Relaxed surfaces of WNa2O4 (Fd-3m)

Miller indices refer to the conventional cell with roughly a = 9.1 Å. A slab's termination, or an adsorbate's site, needn't be the most stable one. Unless it was free, the lattice is the bulk crystal's, which may come from another functional.

A (310) slab (32 Na, 64 O and 16 W atoms), relaxed in r2SCAN:
112
Lattice="9.0887 0 0 0 14.3705 0 0 0 27.4856" pbc="T T F"
O 4.364 2.494 7.35
O 0.091 9.415 7.496
Na 0.076 4.368 8.006
O 2.284 4.303 8.112
O 2.042 11.413 8.061
Na 2.892 13.406 8.56
W 3.351 2.962 8.665
O 8.676 6.4 8.709
Na 1.837 6.574 8.671
W 1.116 10.069 8.728
O 5.024 13.744 8.799
O 2.343 1.537 9.184
O 2.239 8.726 9.29
O 6.672 8.389 9.466
Na 4.474 8.944 9.489
O 7.003 1.296 9.551
Na 0.121 1.513 9.681
O 4.413 3.571 9.998
Na 6.839 10.743 10.025
W 7.741 7.103 10.051
O 0.064 10.714 10.06
Na 6.732 3.47 10.197
O 0.039 3.713 10.244
W 5.931 14.368 10.15
O 4.516 10.954 10.411
O 6.736 5.78 10.731
O 6.934 13.023 10.799
O 2.095 5.667 10.901
O 2.427 12.873 10.914
Na 4.431 5.716 10.952
Na 0.126 12.829 11.033
O 8.858 7.737 11.298
O 4.801 0.631 11.406
Na 2.408 0.72 11.51
Na 2.223 7.976 11.524
W 1.088 4.348 11.554
W 3.424 11.577 11.648
O 4.614 7.954 11.671
O 9.046 0.76 11.807
O 2.131 3.037 12.163
O 2.374 10.255 12.237
Na 4.55 2.84 12.265
O 6.706 9.899 12.302
Na 9.053 10.011 12.253
O 6.94 2.718 12.4
O 0.077 4.96 12.886
Na 6.786 5.02 13.024
W 5.669 8.611 12.96
O 4.42 12.223 12.985
Na 6.811 12.178 13.011
W 7.97 1.424 13.069
O 4.431 5.053 13.126
O 0.109 12.246 13.24
O 6.688 7.31 13.642
O 6.943 0.131 13.74
O 2.399 7.054 13.745
Na 0.003 7.167 13.702
Na 4.548 0.018 13.783
O 2.144 14.246 13.844
O 4.654 9.31 14.246
O 8.975 2.132 14.36
W 3.426 5.761 14.416
Na 2.241 2.165 14.462
O 8.964 9.333 14.5
Na 2.267 9.378 14.475
W 1.124 12.945 14.526
O 4.621 2.225 14.599
O 2.396 4.468 15.086
Na 0.005 4.345 15.221
O 6.918 11.301 15.249
Na 4.508 11.545 15.233
O 2.162 11.657 15.183
O 6.675 4.149 15.323
O 4.502 6.425 15.678
W 7.968 9.978 15.838
O 0.07 13.602 15.815
W 5.633 2.837 15.932
Na 6.952 6.465 15.976
Na 6.768 13.58 15.962
O 0.256 6.554 16.079
O 4.314 13.819 16.188
Na 8.976 1.469 16.534
Na 4.671 8.727 16.452
O 6.639 1.518 16.585
O 6.971 8.683 16.571
O 2.39 8.533 16.687
O 2.192 1.406 16.755
O 9.061 10.602 17.075
O 4.584 3.472 17.241
Na 2.188 3.716 17.289
W 1.387 7.188 17.335
W 3.197 0.082 17.435
O 4.609 10.842 17.426
O 8.957 3.614 17.488
Na 2.295 10.812 17.46
Na 4.666 5.672 17.805
O 2.458 5.889 17.935
Na 9.018 12.612 17.997
O 2.127 13.167 18.019
O 6.784 12.83 18.196
O 6.887 5.649 18.302
O 0.48 7.811 18.687
Na 6.381 0.611 18.814
O 4.131 0.785 18.777
W 7.895 4.224 18.821
W 5.66 11.487 18.758
Na 7.436 8.15 18.926
O 6.828 2.883 19.373
O 6.586 10.143 19.425
Na 4.62 2.817 19.479
O 4.635 12.141 19.99
O 8.908 4.691 20.136

A (210) slab (24 Na, 48 O and 12 W atoms), relaxed in r2SCAN with the first 36 atoms held:
84
Lattice="9.0887 0 0 -4.5444 10.1615 0 0 0 28.762" pbc="T T F"
W 1.136 4.573 11.841
O -0.106 8.082 12.207
Na 4.544 3.048 12.349
O 2.166 3.191 12.301
Na 2.272 8.129 12.349
O 6.922 2.906 12.396
O 4.65 8.177 12.491
W 7.953 1.524 12.857
O 0.106 5.033 13.223
O 6.922 0.142 13.317
Na 4.544 0 13.365
Na -2.272 5.081 13.365
O -2.378 10.019 13.412
O 4.438 5.128 13.507
W -3.408 8.637 13.873
O -0.106 1.985 14.239
O -2.378 7.255 14.334
Na 2.272 2.032 14.381
O 2.378 6.971 14.428
Na 0 7.113 14.381
O 4.65 2.08 14.523
W 3.408 5.589 14.889
O 2.378 4.207 15.35
O 4.65 9.098 15.255
O 6.711 3.923 15.444
Na 0 4.065 15.397
Na 2.272 9.145 15.397
O -0.106 9.193 15.539
W 5.68 2.54 15.905
O 4.438 6.05 16.271
Na 0 1.016 16.413
O 6.711 1.158 16.366
Na -2.272 6.097 16.413
O 2.378 0.874 16.461
O 0.106 6.144 16.555
W -1.136 9.653 16.921
O 4.612 3.095 7.529
Na 2.999 0.084 8.334
O 2.628 4.968 8.324
O 0.592 10.08 8.271
W 3.546 3.544 8.815
O 2.419 2.13 9.15
Na 1.826 6.862 9.157
Na 0.17 2.298 9.326
O 7.097 1.709 9.373
O -0.305 7.205 9.455
W 6.005 0.351 9.727
Na 6.86 3.951 10.227
O 2.435 9.05 10.171
O 4.558 4.004 10.251
O -2.238 9.075 10.297
O 0.079 4.152 10.49
Na 4.62 9.254 10.543
W -1.228 7.675 10.852
O 4.832 0.808 11.014
Na 2.375 1.066 11.273
O -2.29 6.294 11.267
O 2.162 5.958 11.362
Na 4.479 6.008 11.411
O -0.056 1.1 11.5
O 4.596 2.956 17.262
Na 4.586 8.152 17.299
O -2.152 8.262 17.374
O 2.243 7.997 17.469
O -0.269 3.099 17.635
Na 2.04 3.001 17.724
W 1.191 6.618 17.911
Na 4.431 4.961 18.214
O -0.078 10.061 18.313
Na 6.847 0.121 18.438
O 2.234 5.258 18.366
O 6.65 4.988 18.509
O 4.566 10.033 18.548
W -1.384 3.573 18.976
Na 4.424 1.947 19.312
O 0.242 7.133 19.32
O 6.648 2.203 19.441
O 2.226 1.554 19.6
Na -1.967 6.896 19.555
W 1.086 0.216 19.977
O -0.461 4.101 20.335
O -2.49 8.913 20.403
Na -0.273 9.032 20.366
O 0.073 0.623 21.313

A (311) slab (16 Na, 32 O and 8 W atoms), relaxed in r2SCAN with the first 25 atoms held:
56
Lattice="6.4267 0 0 -3.2133 10.6575 0 0 0 26.8323" pbc="T T F"
O 4.82 0.304 11.393
O 0.15 5.768 11.457
O 3.064 5.768 11.457
W 1.607 9.204 11.703
Na 0 1.938 12.046
Na 3.213 1.938 12.046
Na -1.607 7.266 12.046
W 1.607 5.329 12.389
O 0.15 8.765 12.635
O 3.064 8.765 12.635
O 1.607 3.572 12.699
O 4.82 3.481 12.891
Na -1.607 10.173 13.416
O 1.607 6.207 13.942
O -1.607 6.117 14.133
O -0.15 0.924 14.197
O 3.363 0.924 14.197
W 4.82 4.36 14.444
Na 1.607 2.422 14.786
Na 0 7.751 14.786
Na 3.213 7.751 14.786
W 4.82 0.484 15.129
O -0.15 3.921 15.376
O 3.363 3.921 15.376
O 1.607 9.385 15.439
O 1.607 2.742 7.441
O 1.607 5.278 8.763
O -3.028 10.516 8.82
O -0.185 10.516 8.82
Na 4.82 1.238 9.014
W 1.607 3.487 8.992
Na 0.145 6.948 9.268
Na 3.068 6.948 9.268
W -1.607 10.07 9.728
O 0.105 3.001 9.888
O 3.109 3.001 9.888
O -1.607 8.242 9.923
O 1.607 8.299 10.199
Na 4.82 4.269 10.674
O 1.607 0.316 11.308
O -1.607 9.41 15.773
Na 1.607 5.401 15.979
O 4.82 1.318 16.737
O -0.102 6.632 17.043
O 3.315 6.632 17.043
O 1.607 1.4 17.149
Na -0.132 2.897 17.343
Na 3.346 2.897 17.343
W -1.607 10.247 17.336
Na 1.607 8.184 17.609
W -1.607 6.148 17.927
O 4.82 4.361 18.207
O -0.156 9.778 18.243
O 3.369 9.778 18.243
Na 4.82 0.269 18.777
O -1.607 6.928 19.466

A (531) slab (28 Na, 56 O and 14 W atoms), relaxed in r2SCAN with the first 39 atoms held:
98
Lattice="11.1314 0 0 -1.8552 10.9757 0 0 0 27.5562" pbc="T T F"
O 8.262 6.013 11.732
O 3.538 0.598 11.911
O 2.696 6.276 11.876
O 9.276 0.539 12.019
W 1.855 7.84 12.05
Na 1.855 4.077 12.242
W 1.855 0.314 12.434
O 5.566 7.614 12.465
O 1.014 1.878 12.608
O 0.173 7.555 12.572
O 6.58 2.141 12.751
Na 5.566 0 13.01
Na -0.928 5.488 13.01
Na 4.638 5.488 13.01
O 2.696 8.835 13.269
O 9.103 3.42 13.448
O 8.262 9.098 13.412
O 3.71 3.362 13.555
W 7.421 10.662 13.586
Na 7.421 6.899 13.778
W 7.421 3.136 13.97
O 0 10.436 14.001
O 6.58 4.7 14.144
O 5.739 10.378 14.108
O 1.014 4.963 14.287
Na 0 2.822 14.546
Na -0.928 8.31 14.546
Na 4.638 8.31 14.546
O 10.117 0.682 14.805
O 4.552 0.945 14.948
O 3.538 6.243 14.984
W 3.71 2.509 15.122
O 9.276 6.184 15.091
Na 1.855 9.721 15.314
O 7.421 2.283 15.537
W 1.855 5.958 15.506
O 2.028 2.224 15.645
O 1.014 7.522 15.681
O 6.58 7.785 15.824
O 2.3 2.905 7.34
O -0.812 5.072 7.986
Na 8.109 7.632 8.401
O 1.662 6.392 8.609
O 3.168 0.6 8.81
W 2.191 2.111 8.865
O 7.204 5.807 9.035
W 0.01 6.114 9.13
O 0.472 1.64 9.183
O -0.936 7.684 9.237
Na 0.265 9.572 9.173
Na 10.166 3.322 9.425
Na 3.538 5.621 9.642
O 4.756 7.654 9.719
Na 2.876 10.538 9.948
O 2.825 3.241 10.133
Na 8.536 10.971 10.158
O 8.105 3.404 10.281
O 7.281 8.862 10.286
O 1.84 8.705 10.516
W 7.324 4.987 10.572
O 0.01 5.187 10.673
Na 7.586 1.367 10.936
W 5.62 8.559 10.923
O 5.649 4.682 11.12
O 4.808 10.175 11.056
O -0.802 10.267 11.216
Na 9.313 8.118 11.366
Na 4.537 2.721 11.522
Na 0.996 0.117 15.912
Na 6.451 0.12 16.1
Na 5.608 5.747 16.19
O 4.529 3.53 16.338
O 9.123 9.184 16.55
Na 9.18 1.53 16.585
O 10.144 3.676 16.594
W 9.269 5.272 16.638
O 3.689 9.027 16.744
W 7.408 8.869 17.015
O 1.799 5.114 17.098
O 7.616 4.914 17.155
O 6.571 10.473 17.299
Na 6.406 3.008 17.393
O 0.921 10.729 17.434
Na 1.068 3.059 17.457
Na -0.069 8.513 17.678
O 10.056 6.267 17.872
O 4.349 6.458 18.045
O 5.403 1.081 18.204
Na 3.648 4.392 18.232
W 3.568 8.047 18.254
O 7.443 8.069 18.54
W 3.646 0.795 18.626
O 1.858 7.805 18.713
O 2.785 2.374 18.759
Na 0.776 5.973 18.98
Na 5.231 10.769 19.167
O 4.36 8.88 19.575
O 3.582 0.033 20.17
